Relaxed structures from a DFT study of a Si dangling bond (backed by three Si) near the interface of La-doped HfO2/SiO2 on Si(001)

They can include metastable forms and reference structures, such as a clean host or a free molecule. Learned potentials proposed many of the starting structures, and made any amorphous part.

A periodic cell (H3Hf29La4O128Si122, charge +1), relaxed in HSE06:
286
Lattice="10.8885 0 0 0 10.8885 0 -0.2157 0.2866 38.3443" pbc="T T T"
Si 7.345 1.487 0.169
Si 6.429 6.592 0.342
Si 3.551 9.462 0.299
Si 9.248 3.955 0.479
Si 4.3 4.339 0.528
Si 1.636 7 0.476
Si 9.934 10.021 0.523
Si 0.676 0.935 0.633
Si 5.53 2.611 1.507
Si 5.313 8.312 1.532
Si 8.013 5.495 1.718
Si 10.876 8.198 1.672
Si 2.497 0.02 1.788
Si 8.245 0.079 1.819
Si 10.75 2.761 1.836
Si 2.774 5.51 1.868
Si 4.036 1.401 2.942
Si 6.725 4.04 3.046
Si 9.444 6.862 3
Si 6.726 9.58 2.968
Si 1.316 4.126 3.088
Si 4.082 6.968 3.115
Si 1.254 9.519 3.181
Si 9.441 1.466 3.265
Si 5.363 0.043 4.351
Si 2.701 2.749 4.387
Si 5.4 5.485 4.391
Si 10.807 5.505 4.391
Si 8.083 8.216 4.362
Si 10.815 0.036 4.511
Si 8.047 2.803 4.533
Si 2.665 8.215 4.501
Si 1.34 1.403 5.795
Si 6.684 1.387 5.795
Si 4.017 4.142 5.755
Si 9.468 4.166 5.8
Si 1.279 6.834 5.794
Si 6.77 6.834 5.759
Si 9.422 9.548 5.79
Si 4.038 9.599 5.788
Si 5.352 2.779 7.14
Si 10.831 2.777 7.12
Si 2.648 5.472 7.129
Si 5.392 8.203 7.11
Si 10.81 8.206 7.143
Si 8.074 10.916 7.13
Si 8.121 5.51 7.163
Si 2.685 10.937 7.163
Si 4.01 1.427 8.519
Si 9.452 1.399 8.462
Si 1.292 4.126 8.492
Si 6.742 4.13 8.491
Si 4.021 6.844 8.471
Si 9.47 6.86 8.529
Si 1.301 9.568 8.497
Si 6.73 9.563 8.494
Si -0.05 0.077 9.831
Si 8.072 2.721 9.841
Si 5.382 5.496 9.844
Si 2.659 8.185 9.847
Si 5.393 10.954 9.843
Si 2.631 2.774 9.857
Si -0.048 5.482 9.863
Si 8.093 8.221 9.855
Si 1.304 1.415 11.243
Si 4.011 4.119 11.183
Si 9.465 4.067 11.152
Si 1.32 6.82 11.242
Si 6.756 6.842 11.212
Si 4.045 9.57 11.159
Si 9.458 9.622 11.159
Si 6.702 1.409 11.272
Si 8.111 5.396 12.495
Si 10.794 8.245 12.479
Si 5.409 8.26 12.536
Si 2.732 10.95 12.536
Si -0.058 2.794 12.626
Si 5.274 2.769 12.619
Si 2.691 5.423 12.597
Si 8.124 10.939 12.582
Si 9.475 6.802 13.76
Si 4.048 6.878 13.844
Si 1.293 9.601 13.822
Si 6.67 4.154 13.897
Si 6.771 9.598 13.947
Si 9.329 1.507 14.011
Si 1.324 4.097 14.049
Si 3.94 1.405 14.082
Si 0.433 0.653 14.728
Si 0.226 5.852 15.142
Si 7.93 7.899 15.093
Si 2.496 8.044 15.122
Si 5.609 5.79 15.201
Si 5.636 0.281 15.291
Si 2.083 2.266 15.392
Si 7.717 2.66 15.353
O 1.338 6.985 15.54
O 6.778 6.87 15.634
O 6.696 1.445 15.761
O 8.876 8.348 16.341
H 5.008 5.218 16.43
O 3.194 8.588 16.472
O 10.514 5.409 16.574
O 5.081 10.439 16.631
O 8.202 3.454 16.675
O 2.025 2.355 17.041
Si 3.814 9.772 17.373
O 2.675 10.859 17.609
Si 8.902 8.295 17.948
Si 8.121 3.981 18.212
Si 10.525 5.621 18.162
Si 1.891 1.233 18.261
O 0.338 0.758 18.415
O 7.225 5.318 18.363
O 9.427 9.725 18.409
O 9.879 7.093 18.536
O 7.422 7.966 18.48
O 9.611 4.404 18.699
O 1.11 5.596 18.806
O 4.306 9.152 18.769
O 7.479 2.795 19.063
O 5.186 6.716 19.098
Si 6.803 6.641 19.208
Si 10.327 10.67 19.372
O 2.489 1.659 19.681
Si 4.272 7.864 19.78
O 5.688 1.012 19.887
O 2.806 7.217 20.036
O 3.214 4.66 20.146
Si 2.053 5.777 20.115
O 0.381 9.592 20.169
Si 6.552 2.297 20.286
O 9.419 0.59 20.393
O 5.6 3.587 20.687
O 7.296 6.686 20.737
O 2.915 9.855 20.865
O 5.134 8.484 21.024
Hf 4.773 10.614 21.093
O 0.576 3.107 21.256
Si 4.272 4.299 21.324
O 1.057 5.664 21.411
Si 1.432 9.777 21.439
La 9.939 7.413 21.518
O 7.478 2.113 21.602
O 9.49 5.016 21.572
O 8.506 9.199 21.642
Hf 2.11 1.956 21.663
Si 0.035 4.416 21.981
Hf 8.415 0.305 22.087
O 4.92 5.569 22.078
O 1.091 0.294 22.181
O 3.917 0.936 22.342
Hf 6.812 8.334 22.342
O 6.371 10.434 22.324
O 3.46 3.407 22.381
O 1.071 8.549 22.378
La 7.329 4.632 22.477
O 7.851 6.826 23.145
O 9.652 0.589 23.54
O -0.017 4.152 23.56
O 2.673 6.85 23.649
O 10.227 7.47 23.774
O 5.308 8.149 23.822
O 1.948 1.981 23.898
Hf 4.502 6.386 23.922
O 5.775 2.547 24.083
Hf 3.99 1.76 24.233
O 7.564 9.127 24.339
O 6.199 5.148 24.442
Hf 1.182 7.881 24.415
Hf 0.475 0.819 24.561
O 1.359 9.924 24.933
Hf 8.653 7.503 24.991
O 4.192 10.809 25.021
Hf 5.878 9.722 25.302
O 0.825 6.042 25.407
Hf 10.716 4.313 25.53
O 9.013 5.515 25.594
O 10.39 2.168 25.75
Hf 6.007 3.668 25.771
O 4.173 5.891 25.852
O 4.218 2.693 26.184
O 2.23 7.949 26.284
O 9.817 8.503 26.271
O 7.713 2.98 26.403
O 4.795 8.667 26.581
Hf 2.771 9.885 26.569
O 1.934 0.894 26.673
O 6.674 10.883 26.685
O 1.512 4.03 26.808
Hf 2.312 5.959 26.786
O 7.413 7.411 26.82
O 6.318 5.048 27.332
Hf 5.389 6.862 27.363
Hf 9.164 1.995 27.454
O 9.874 4.106 27.542
Hf 8.299 5.468 27.551
Hf 3.205 1.977 27.834
O 9.677 10.927 27.772
Hf 8.996 8.813 28.028
O 4.066 10.887 27.962
O 3.788 5.967 28.292
O 1.075 6.153 28.406
O 1.713 9.58 28.424
Hf 6.147 0.347 28.563
O 9.222 6.827 28.703
O -0.14 2.151 28.811
Hf 0.679 4.069 28.807
O 7.601 1.799 28.953
O 5.028 2.118 29.071
O 2.513 3.382 29.146
O 7.409 9.614 29.069
Hf 0.339 11.072 29.195
O 5.765 7.233 29.308
O 8.016 4.663 29.436
O 10.342 9.172 29.514
O 2.263 0.928 29.578
Hf 1.133 7.748 29.71
O 3.19 8.017 29.835
Hf 3.237 10.042 29.98
Hf 6.692 3.306 30.15
Hf 4.116 6.177 30.244
O 5.244 10.206 30.164
O 5.089 4.434 30.525
O -0.057 4.641 30.66
Hf 6.455 8.623 30.657
O 2.169 5.769 30.846
Hf 9.082 5.9 30.817
O 8.097 7.618 30.923
O 10.711 7.15 31.032
O -0.101 0.544 31.194
La 3.57 2.365 31.153
O 1.488 9.265 31.201
O 6.089 2.021 31.663
O 1.174 2.907 31.765
O 7.854 4.277 31.846
Si 1.326 4.681 31.812
O 5.097 7.428 31.763
O 3.334 10.909 31.866
La 9.759 8.953 32.011
Si 0.043 1.801 32.207
O 9.439 2.358 32.322
O 7.254 9.59 32.484
O 2.932 4.305 32.565
O 9.264 6.566 32.95
Si 8.469 3.404 33.072
Hf 2.283 9.713 33.067
O 0.645 5.232 33.161
Si 6.019 1.973 33.285
Si 4.62 7.441 33.329
O 3.097 7.952 33.368
O 4.811 3.039 33.63
O 0.511 1.335 33.711
O 5.778 0.463 33.816
Si 3.966 4.452 33.796
O 4.773 5.871 33.771
O 7.368 2.572 33.912
Si 10.136 5.616 33.886
O 0.294 9.732 33.882
Si 6.476 9.863 33.886
O 9.298 4.249 34.147
O 5.5 8.567 34.107
O 3.053 10.671 34.636
Si 0.041 11.081 34.788
O 3.255 4.435 35.219
O 7.384 9.885 35.245
O 9.422 0.517 35.289
O 10.509 6.179 35.35
Si 2.612 0.398 36.028
O 2.747 2.011 36.073
O 0.993 10.999 36.096
Si 2.504 3.573 36.337
Si 8.242 10.806 36.258
O 0.958 4.06 36.362
Si 0.092 5.4 36.676
O 7.254 0.966 37.059
O 3.459 10.621 37.26
O 9.033 9.95 37.396
O 9.695 4.968 37.54
O 0.944 6.473 37.512
H 6.852 7.4 37.453
H 0.813 1.779 37.666
O 3.164 3.931 37.749
O 8.016 3.107 38.239
O 5.103 5.741 38.231
O 2.418 8.452 38.264

A periodic cell (H3Hf29La4O128Si122, net moment 1 μB), relaxed in HSE06:
286
Lattice="10.8885 0 0 0 10.8885 0 -0.2157 0.2866 38.3443" pbc="T T T"
Si 7.346 1.497 0.166
Si 6.425 6.602 0.345
Si 3.55 9.47 0.306
Si 9.246 3.965 0.476
Si 4.3 4.348 0.533
Si 1.634 7.012 0.476
Si 9.937 10.032 0.529
Si 0.677 0.947 0.637
Si 5.531 2.622 1.511
Si 5.311 8.321 1.536
Si 8.012 5.505 1.717
Si 10.876 8.208 1.677
Si 2.498 0.03 1.791
Si 8.242 0.09 1.817
Si 10.747 2.775 1.834
Si 2.77 5.521 1.867
Si 4.034 1.413 2.947
Si 6.724 4.053 3.048
Si 9.44 6.874 3.002
Si 6.721 9.593 2.97
Si 1.311 4.14 3.089
Si 4.077 6.979 3.117
Si 1.253 9.531 3.185
Si 9.436 1.482 3.263
Si 5.359 0.056 4.357
Si 2.695 2.763 4.388
Si 5.397 5.498 4.393
Si 10.802 5.518 4.395
Si 8.079 8.231 4.364
Si 10.812 0.054 4.508
Si 8.044 2.816 4.537
Si 2.662 8.226 4.507
Si 1.335 1.417 5.8
Si 6.678 1.402 5.801
Si 4.011 4.156 5.756
Si 9.463 4.18 5.806
Si 1.273 6.847 5.798
Si 6.766 6.849 5.762
Si 4.034 9.612 5.794
Si 9.418 9.571 5.785
Si 5.341 2.794 7.143
Si 10.827 2.792 7.127
Si 2.642 5.484 7.133
Si 5.389 8.216 7.117
Si 10.804 8.231 7.138
Si 8.071 10.933 7.133
Si 2.68 0.062 7.17
Si 8.114 5.526 7.168
Si 4.003 1.442 8.528
Si 9.446 1.416 8.471
Si 1.289 4.138 8.502
Si 6.732 4.141 8.494
Si 4.014 6.857 8.475
Si 9.467 6.888 8.52
Si 1.294 9.581 8.504
Si 6.73 9.58 8.498
Si -0.055 0.092 9.839
Si 5.395 0.081 9.847
Si 8.067 2.747 9.846
Si -0.052 5.519 9.849
Si 5.37 5.505 9.848
Si 2.614 2.773 9.875
Si 2.658 8.201 9.854
Si 8.092 8.239 9.86
Si 9.466 4.115 11.133
Si 3.998 4.126 11.19
Si 1.316 6.836 11.25
Si 6.74 6.865 11.209
Si 4.032 9.602 11.163
Si 9.455 9.637 11.17
Si 1.27 1.434 11.273
Si 6.704 1.423 11.281
Si 8.1 5.418 12.48
Si 5.389 8.275 12.531
Si 10.811 8.275 12.494
Si 5.261 2.772 12.626
Si 10.77 2.829 12.603
Si 2.672 5.418 12.611
Si 2.699 10.944 12.556
Si 8.137 10.968 12.597
Si 9.483 6.811 13.745
Si 4.047 6.874 13.847
Si 6.691 4.141 13.887
Si 1.289 9.624 13.866
Si 6.77 9.604 13.934
Si 9.414 1.499 14.007
Si 1.301 4.059 14.048
Si 3.911 1.406 14.086
Si 0.356 0.514 15.034
Si 0.232 5.839 15.122
Si 7.93 7.9 15.074
Si 2.482 8.04 15.114
Si 5.625 5.778 15.179
Si 5.625 0.287 15.274
Si 7.756 2.617 15.315
Si 2.009 2.188 15.396
O 1.353 6.948 15.556
O 6.785 6.867 15.628
O 6.691 1.441 15.752
O 8.863 8.351 16.339
H 5.022 5.212 16.412
O 3.178 8.576 16.488
O 10.483 5.418 16.555
O 5.068 10.44 16.622
O 8.204 3.429 16.66
O 2.053 2.364 17.062
Si 3.807 9.768 17.361
O 2.678 10.848 17.661
Si 8.904 8.297 17.936
Si 10.515 5.62 18.137
Si 8.125 3.969 18.179
Si 1.906 1.247 18.266
O 7.232 5.312 18.352
O 9.436 9.723 18.412
O 0.356 0.782 18.495
O 9.877 7.093 18.54
O 7.431 7.971 18.497
O 9.607 4.404 18.692
O 1.102 5.594 18.786
O 4.316 9.161 18.774
O 7.483 2.801 19.063
O 5.192 6.706 19.086
Si 6.81 6.632 19.192
Si 10.317 10.674 19.381
O 2.518 1.672 19.695
Si 4.274 7.854 19.753
O 5.683 1.012 19.881
O 2.805 7.216 20.014
O 3.203 4.657 20.132
Si 2.046 5.778 20.085
O 0.342 9.587 20.212
Si 6.545 2.3 20.269
O 9.383 0.581 20.394
O 5.594 3.594 20.673
O 7.286 6.671 20.734
O 2.882 9.874 20.87
O 5.111 8.472 21.02
Hf 4.751 10.603 21.058
O 0.579 3.108 21.264
Si 4.262 4.301 21.306
O 1.057 5.673 21.392
La 9.936 7.419 21.491
Si 1.409 9.786 21.459
O 7.456 2.116 21.598
O 9.494 5.019 21.592
O 8.486 9.186 21.647
Hf 2.117 1.957 21.651
Si 0.049 4.427 21.979
Hf 8.377 0.3 22.074
O 4.897 5.575 22.065
O 1.074 0.305 22.211
O 3.916 0.922 22.338
Hf 6.79 8.32 22.328
O 6.344 10.418 22.309
O 3.464 3.402 22.37
La 7.318 4.636 22.443
O 1.066 8.558 22.405
O 7.819 6.814 23.149
O 9.616 0.588 23.526
O 0.027 4.171 23.561
O 2.647 6.839 23.684
O 10.211 7.454 23.759
O 5.292 8.139 23.823
O 1.955 1.979 23.911
Hf 4.484 6.377 23.915
O 5.788 2.498 24.093
Hf 3.99 1.739 24.22
O 7.552 9.116 24.34
O 6.166 5.113 24.421
Hf 1.154 7.888 24.43
Hf 0.454 0.813 24.508
O 1.338 9.938 24.947
Hf 8.641 7.487 24.977
O 4.172 10.795 25.032
Hf 5.87 9.713 25.297
O 0.794 6.062 25.439
Hf 10.721 4.312 25.524
O 9 5.494 25.58
O 10.396 2.161 25.73
Hf 6.013 3.641 25.759
O 4.171 5.902 25.856
O 4.22 2.68 26.183
O 2.224 7.96 26.291
O 9.822 8.485 26.256
O 7.723 2.968 26.405
O 4.804 8.659 26.588
Hf 2.772 9.89 26.575
O 1.928 0.88 26.743
O 6.673 10.878 26.676
O 1.519 4.038 26.8
Hf 2.312 5.969 26.782
O 7.419 7.393 26.816
O 6.318 5.033 27.32
Hf 9.18 1.986 27.442
Hf 5.394 6.849 27.358
O 9.882 4.098 27.536
Hf 8.299 5.453 27.54
Hf 3.226 1.969 27.844
O 9.691 10.917 27.76
Hf 9.014 8.796 28.019
O 4.084 10.877 27.971
O 3.79 5.966 28.294
O 1.086 6.151 28.412
O 1.738 9.566 28.442
Hf 6.165 0.334 28.558
O 9.227 6.812 28.694
O -0.126 2.146 28.8
Hf 0.691 4.064 28.797
O 7.619 1.786 28.949
O 5.048 2.109 29.077
O 2.524 3.377 29.147
O 7.422 9.597 29.055
Hf 0.362 11.067 29.172
O 5.779 7.217 29.307
O 8.021 4.654 29.43
O 10.363 9.164 29.501
O 2.285 0.922 29.597
Hf 1.157 7.742 29.718
O 3.213 8.012 29.853
Hf 3.258 10.036 29.99
Hf 6.704 3.291 30.145
Hf 4.132 6.166 30.244
O 5.266 10.199 30.169
O 5.102 4.422 30.525
O -0.044 4.634 30.653
Hf 6.47 8.61 30.652
O 2.183 5.765 30.849
Hf 9.093 5.891 30.809
O 8.115 7.614 30.915
O -0.168 7.142 31.026
O -0.088 0.536 31.174
La 3.583 2.356 31.16
O 1.499 9.251 31.216
O 6.101 2.012 31.664
O 1.184 2.9 31.76
O 7.868 4.266 31.84
Si 1.338 4.673 31.807
O 5.118 7.416 31.764
O 3.353 10.896 31.876
La 9.779 8.95 32.002
Si 0.054 1.788 32.192
O 9.448 2.343 32.31
O 7.27 9.58 32.482
O 2.945 4.294 32.563
O 9.273 6.55 32.939
Si 8.484 3.392 33.063
Hf 2.298 9.703 33.078
O 0.659 5.227 33.155
Si 6.032 1.964 33.285
Si 4.638 7.431 33.329
O 3.116 7.943 33.373
O 4.823 3.029 33.631
O 0.52 1.321 33.696
O 5.791 0.454 33.812
Si 3.977 4.443 33.797
O 4.789 5.859 33.768
O 7.383 2.565 33.907
Si 10.148 5.607 33.88
O 0.303 9.722 33.882
Si 6.494 9.854 33.886
O 9.318 4.235 34.136
O 5.519 8.556 34.106
O 3.06 10.671 34.641
Si 0.046 11.076 34.783
O 3.262 4.432 35.215
O 7.397 9.882 35.244
O 9.427 0.516 35.275
O 10.513 6.178 35.34
Si 2.616 0.402 36.034
O 2.746 2.016 36.065
O 0.996 11.001 36.09
Si 2.507 3.578 36.34
Si 8.251 10.812 36.258
O 0.963 4.072 36.356
Si 0.094 5.409 36.677
O 7.261 0.974 37.048
O 3.462 10.629 37.261
O 9.047 9.961 37.393
O 9.694 4.974 37.53
O 0.941 6.489 37.505
H 6.844 7.41 37.453
H 0.811 1.782 37.664
O 3.169 3.937 37.746
O 8.016 3.117 38.226
O 5.1 5.75 38.227
O 2.413 8.465 38.256

A periodic cell (H3Hf29La4O128Si122, charge -1), relaxed in HSE06:
286
Lattice="10.8885 0 0 0 10.8885 0 -0.2157 0.2866 38.3443" pbc="T T T"
Si 7.36 1.499 0.157
Si 6.427 6.606 0.348
Si 3.553 9.473 0.321
Si 9.253 3.969 0.474
Si 4.309 4.35 0.536
Si 1.637 7.018 0.467
Si 9.955 10.04 0.533
Si 0.69 0.954 0.644
Si 5.539 2.623 1.511
Si 5.314 8.323 1.542
Si 8.018 5.51 1.715
Si -0.006 8.211 1.678
Si 2.504 0.034 1.804
Si 8.248 0.092 1.81
Si 10.751 2.782 1.835
Si 2.771 5.525 1.859
Si 4.04 1.42 2.951
Si 6.728 4.059 3.048
Si 9.442 6.88 3.003
Si 6.724 9.601 2.971
Si 1.312 4.148 3.089
Si 4.074 6.983 3.118
Si 1.255 9.535 3.191
Si 9.435 1.489 3.26
Si 5.362 0.062 4.361
Si 2.696 2.771 4.389
Si 5.396 5.503 4.393
Si 10.802 5.525 4.398
Si 8.081 8.238 4.366
Si 10.811 0.062 4.507
Si 8.045 2.822 4.538
Si 2.662 8.231 4.512
Si 1.333 1.426 5.8
Si 6.678 1.41 5.805
Si 4.009 4.163 5.757
Si 9.462 4.187 5.809
Si 1.27 6.854 5.803
Si 6.764 6.856 5.762
Si 4.033 9.619 5.799
Si 9.418 9.582 5.785
Si 8.072 0.053 7.136
Si 5.337 2.8 7.146
Si 10.825 2.799 7.131
Si 2.639 5.489 7.136
Si 5.388 8.223 7.121
Si 10.801 8.243 7.14
Si 2.676 0.07 7.173
Si 8.11 5.534 7.17
Si 9.442 1.425 8.476
Si 3.997 1.451 8.534
Si 1.285 4.146 8.507
Si 6.726 4.148 8.496
Si 4.008 6.865 8.477
Si 9.463 6.901 8.52
Si 1.288 9.592 8.509
Si 6.729 9.59 8.499
Si 5.394 0.089 9.848
Si 10.827 0.103 9.848
Si 10.831 5.534 9.847
Si 2.603 2.777 9.883
Si 8.06 2.758 9.851
Si 5.359 5.509 9.851
Si 2.653 8.209 9.858
Si 8.09 8.251 9.863
Si 9.465 4.128 11.13
Si 3.985 4.134 11.198
Si 6.73 6.875 11.204
Si 4.023 9.618 11.161
Si 9.447 9.648 11.18
Si 1.258 1.443 11.289
Si 6.698 1.431 11.289
Si 1.306 6.849 11.257
Si 8.091 5.428 12.47
Si -0.065 8.308 12.507
Si 5.376 8.283 12.524
Si 8.144 0.106 12.611
Si 5.239 2.768 12.631
Si 10.742 2.833 12.608
Si 2.648 5.418 12.62
Si 2.678 10.936 12.562
Si 9.476 6.83 13.725
Si 4.021 6.893 13.844
Si 6.687 4.139 13.875
Si 6.756 9.618 13.923
Si 1.232 9.711 13.904
Si 9.483 1.46 14.035
Si 3.86 1.417 14.09
Si 1.285 4.038 14.058
Si 0.223 5.845 15.095
Si 7.91 7.904 15.055
Si 2.438 8.082 15.091
Si 5.608 5.78 15.154
Si 5.596 0.304 15.251
Si 0.214 0.378 15.341
Si 7.774 2.593 15.275
Si 1.883 2.096 15.393
O 1.338 6.956 15.546
O 6.769 6.868 15.616
O 6.677 1.445 15.73
O 8.831 8.342 16.339
H 5.011 5.214 16.391
O 10.449 5.44 16.533
O 3.147 8.59 16.487
O 8.185 3.418 16.643
O 5.039 10.463 16.614
O 2.031 2.363 17.069
Si 3.783 9.782 17.348
O 2.666 10.845 17.729
Si 8.887 8.301 17.927
Si 8.108 3.966 18.148
Si 10.487 5.626 18.109
Si 1.893 1.264 18.272
O 7.218 5.313 18.341
O 9.422 9.722 18.417
O 9.856 7.096 18.546
O 7.418 7.978 18.516
O 0.361 0.816 18.628
O 9.586 4.409 18.678
O 1.075 5.593 18.763
O 4.308 9.174 18.774
O 7.461 2.815 19.059
O 5.174 6.7 19.069
Si 6.794 6.628 19.177
Si 10.275 10.678 19.396
O 2.542 1.711 19.698
Si 4.253 7.849 19.72
O 5.653 1.021 19.873
O 2.778 7.224 19.982
O 3.165 4.662 20.125
Si 2.016 5.789 20.053
Si 6.51 2.315 20.248
O 0.259 9.576 20.269
O 9.299 0.57 20.388
O 5.561 3.614 20.657
O 7.246 6.66 20.733
O 2.809 9.908 20.863
O 5.054 8.465 21.013
Hf 4.696 10.594 21.009
O 0.566 3.127 21.271
Si 4.229 4.314 21.291
O 1.033 5.701 21.37
La 9.907 7.434 21.467
Si 1.353 9.808 21.481
Hf 2.107 1.969 21.622
O 7.401 2.13 21.593
O 9.476 5.028 21.619
O 8.428 9.173 21.647
Hf 8.288 0.296 22.05
Si 0.044 4.453 21.979
O 4.843 5.594 22.057
O 1.018 0.341 22.222
O 3.886 0.909 22.327
Hf 6.735 8.306 22.312
O 6.275 10.403 22.289
O 3.451 3.4 22.364
La 7.283 4.64 22.42
O 1.035 8.601 22.46
O 7.753 6.804 23.158
O 9.529 0.587 23.499
O 0.073 4.212 23.563
O 10.174 7.434 23.738
O 2.588 6.857 23.751
O 5.245 8.138 23.824
O 1.942 1.973 23.939
Hf 4.431 6.379 23.914
O 5.789 2.449 24.109
Hf 3.972 1.729 24.194
O 7.513 9.111 24.334
Hf 0.384 0.818 24.42
O 6.097 5.075 24.403
Hf 1.082 7.928 24.473
Hf 8.605 7.474 24.957
O 1.294 10.003 24.996
O 4.118 10.803 25.062
Hf 5.841 9.719 25.288
Hf 10.718 4.33 25.516
O 0.74 6.108 25.492
O 8.971 5.478 25.559
O 10.399 2.17 25.694
Hf 5.998 3.613 25.756
O 4.158 5.924 25.866
O 4.194 2.655 26.188
O 9.835 8.472 26.209
O 2.202 7.994 26.31
O 7.719 2.96 26.404
O 4.802 8.66 26.593
Hf 2.772 9.899 26.608
O 6.673 10.873 26.657
O 1.52 4.066 26.789
Hf 2.302 5.995 26.781
O 7.416 7.38 26.796
O 1.825 0.811 27.048
O 6.31 5.024 27.305
Hf 9.196 1.994 27.424
Hf 5.399 6.848 27.353
O 9.886 4.107 27.526
Hf 8.294 5.45 27.531
O 9.722 10.925 27.703
Hf 3.274 1.958 27.901
Hf 9.066 8.791 27.997
O 4.132 10.873 27.978
O 3.788 5.995 28.305
O 1.104 6.158 28.427
Hf 6.203 0.319 28.55
O 1.848 9.508 28.502
O 9.236 6.816 28.664
O -0.107 2.165 28.779
Hf 0.712 4.068 28.783
O 7.652 1.777 28.94
O 7.467 9.582 29.034
Hf 0.47 11.087 29.022
O 5.086 2.098 29.09
O 2.547 3.38 29.153
O 5.819 7.198 29.304
O 8.029 4.662 29.427
O 10.454 9.174 29.43
O 2.371 0.921 29.669
Hf 1.234 7.728 29.751
O 3.289 8.003 29.946
Hf 3.317 10.025 30.043
Hf 6.747 3.274 30.152
O 5.325 10.195 30.177
Hf 4.182 6.148 30.253
O 5.141 4.398 30.53
Hf 6.516 8.594 30.648
O -0.013 4.636 30.651
O 2.221 5.761 30.849
Hf 9.126 5.893 30.812
O 8.176 7.635 30.902
O -0.146 7.154 31.01
O -0.015 0.527 31.075
La 3.628 2.337 31.197
O 1.528 9.207 31.275
O 6.132 1.992 31.671
O 1.219 2.897 31.752
O 7.913 4.219 31.826
Si 1.376 4.664 31.801
O 5.2 7.376 31.777
La 9.854 9.013 31.927
O 3.411 10.85 31.927
Si 0.098 1.75 32.129
O 9.477 2.274 32.262
O 7.311 9.578 32.474
O 2.996 4.285 32.559
O 9.288 6.476 32.906
Si 8.542 3.337 33.037
Hf 2.343 9.655 33.118
O 0.717 5.237 33.15
Si 6.074 1.942 33.294
Si 4.709 7.399 33.339
O 3.184 7.9 33.39
O 0.555 1.269 33.635
O 4.864 3.008 33.645
O 5.828 0.435 33.819
Si 4.02 4.426 33.804
O 4.856 5.827 33.779
O 7.435 2.535 33.9
Si 10.185 5.569 33.858
O 0.329 9.687 33.887
Si 6.544 9.839 33.884
O 9.408 4.161 34.097
O 5.582 8.533 34.111
O 3.094 10.646 34.668
Si 0.071 11.06 34.759
O 9.455 0.519 35.247
O 3.286 4.428 35.21
O 7.442 9.873 35.242
O 10.51 6.155 35.321
Si 2.632 0.403 36.044
O 2.76 2.019 36.048
O 1.012 11.01 36.072
Si 8.288 10.819 36.249
Si 2.524 3.579 36.337
O 0.983 4.079 36.348
Si 0.102 5.41 36.67
O 7.292 0.981 37.031
O 3.469 10.646 37.281
O 9.088 9.976 37.382
O 9.706 4.972 37.524
O 0.941 6.507 37.484
H 6.842 7.416 37.453
H 0.827 1.778 37.666
O 3.186 3.934 37.741
O 8.024 3.124 38.214
O 5.104 5.754 38.223
O 2.416 8.474 38.248
